Relaxed structures from a DFT study of an O vacancy holding one H in amorphous In-Ga-Zn oxide (In:Ga:Zn = 10:1:1)

They can include metastable forms and reference structures, such as a clean host or a free molecule. Learned potentials proposed many of the starting structures, and made any amorphous part.

A periodic cell (Ga6HIn60O104Zn6, charge +1), relaxed in HSE06:
177
Lattice="13.3499 0 0 0 13.3499 0 0 0 13.3499" pbc="T T T"
O 3.565 3.451 0.14
O 7.405 3.65 0.1
O 11.038 8.729 0.056
O 12.291 0.941 0.218
In 10.65 13.066 0.288
O 9.561 5.955 0.392
In 7.6 1.518 0.569
O 6.165 9.742 0.618
O 0.409 4.127 0.675
Zn 0.69 0.544 0.995
In 4.012 1.427 0.971
In 2.275 5.014 0.998
In 12.253 2.803 1.14
O 0.866 9.185 1.098
O 3.965 12.56 1.117
O 5.594 5.284 1.404
In 12.806 7.567 1.41
O 8.621 10.44 1.463
O 1.366 12.153 1.521
O 4.302 7.903 1.715
In 5.689 11.611 1.664
O 7.227 13.091 1.767
In 10.307 9.485 1.921
Ga 9.679 6.157 2.191
O 1.272 6.678 2.205
In 2.463 8.527 2.246
O 5.437 2.308 2.254
In 6.921 4.093 2.344
Zn 0.312 10.7 2.286
O 10.507 12.595 2.257
In 7.2 8.915 2.35
O 10.99 3.544 2.547
O 9.078 7.873 2.533
O 13.252 1.462 2.58
O 8.007 2.266 2.578
O 11.49 6.324 2.633
O 2.825 1.48 2.8
O 3.194 4.87 2.922
O 12.091 9.074 2.856
In 8.618 11.924 2.981
In 4.799 6.336 3.053
In 2.86 12.546 3.139
O 8.637 5.079 3.29
O 2.719 10.317 3.418
O 6.669 10.662 3.352
In 6.474 0.934 3.538
O 6.537 7.319 3.486
In 11.911 0.253 3.561
O 4.951 12.695 3.593
In 4.07 3.064 3.71
O 12.875 11.767 3.739
In 9.563 2.82 3.849
O 0.626 3.976 3.821
In 12.085 4.688 3.979
O 5.648 4.525 4.111
In 1.219 2.011 4.174
In 1.708 5.808 4.159
O 3.097 7.626 4.161
Zn 11.68 7.609 4.234
O 9.719 10.489 4.208
O 10.236 0.939 4.504
O 7.699 12.906 4.683
In 8.056 6.695 4.793
Ga 3.274 9.308 4.908
O 13.062 6.332 4.987
In 11.596 10.819 5.007
O 5.385 1.865 5.088
O 2.243 13.272 5.085
In 5.927 11.651 5.162
O 13.002 1.182 5.361
O 2.831 2.629 5.418
O 8.151 2.724 5.437
O 10.898 3.741 5.43
O 10.114 6.833 5.352
O 7.707 8.568 5.623
O 11.962 8.863 5.805
O 4.741 9.988 5.799
In 6.308 3.579 5.876
In 9.106 0.398 6.142
Zn 3.912 0.897 6.091
O 2.187 5.438 6.131
In 8.85 10.233 6.132
O 2.232 9.827 6.321
O 7.415 5.38 6.401
In 0.707 13.006 6.46
O 12.93 11.279 6.573
O 10.243 11.831 6.627
In 9.24 3.977 6.711
O 4.826 12.603 6.704
Ga 10.744 7.739 6.809
In 0.281 5.763 6.948
In 6.182 8.864 6.931
In 0.373 9.29 6.871
In 11.951 2.226 6.985
O 7.037 10.856 7.011
In 2.892 3.758 7.146
O 4.666 7.482 7.137
O 9.92 2.008 7.43
O 13.335 3.747 7.39
O 4.972 4.069 7.443
In 3.534 11.1 7.471
O 9.748 9.018 7.617
O 7.821 0.166 7.684
O 1.079 7.518 7.802
O 12.64 0.425 7.915
In 5.753 5.909 7.942
O 11.852 6.788 7.934
O 3.723 1.758 8.062
O 1.905 12.301 8.125
In 11.654 11.575 8.311
O 9.558 4.914 8.454
O 7.257 3.125 8.623
In 3.02 7.755 8.564
In 6.476 12.297 8.57
O 7.059 8.364 8.784
O 13.028 9.703 8.755
O 2.22 4.625 8.886
In 8.449 1.488 9.141
O 2.903 9.776 9.161
In 5.256 2.617 9.317
O 4.576 11.871 9.267
In 2.934 0.24 9.388
In 8.759 9.403 9.435
In 0.477 3.624 9.479
O 12.088 2.493 9.615
O 6.879 5.589 9.626
In 10.841 5.947 9.62
O 4.403 6.65 9.65
Ga 8.245 4.432 9.671
In 13.175 7.779 9.713
Ga 12.951 0.721 9.796
O 10.461 10.616 9.805
In 1.068 10.873 9.934
O 6.484 0.78 9.972
O 1.32 1.523 10.009
O 12.815 12.188 9.98
O 9.896 0.445 10.106
O 12.731 5.454 10.22
O 7.745 11.2 10.191
O 1.745 7.297 10.421
In 6.377 7.372 10.523
O 11.13 7.892 10.596
In 2.99 5.494 10.734
Zn 9.473 12.089 10.726
O 8.963 3.093 10.782
O 4.039 1.16 10.854
O 4.5 3.868 10.93
In 4.046 10.569 10.934
O 9.323 5.732 11.064
O 2.42 11.919 11.198
In 10.796 1.953 11.274
O 5.502 9.112 11.269
O 0.175 9.489 11.342
H 12.261 0.751 11.373
O 1.428 4.069 11.396
O 8.306 8.668 11.441
Ga 5.557 0.263 11.499
In 11.526 9.933 11.584
In 2.626 2.428 11.773
O 5.546 11.855 12.025
In 7.024 10.316 12.072
In 13.021 4.948 12.257
O 5.896 6.508 12.327
In 9.78 7.442 12.284
In 1.519 8.166 12.387
O 10.407 11.505 12.378
O 11.293 3.64 12.612
In 9.218 4.239 12.608
O 3.165 9.39 12.571
In 5.402 4.51 12.834
O 2.925 6.352 12.805
O 13.233 6.89 12.869
O 5.767 1.274 13.004
O 9.438 1.277 13.019
In 4.698 8.031 13.077
Zn 2.506 12.233 13.144
O 2.227 0.956 13.195
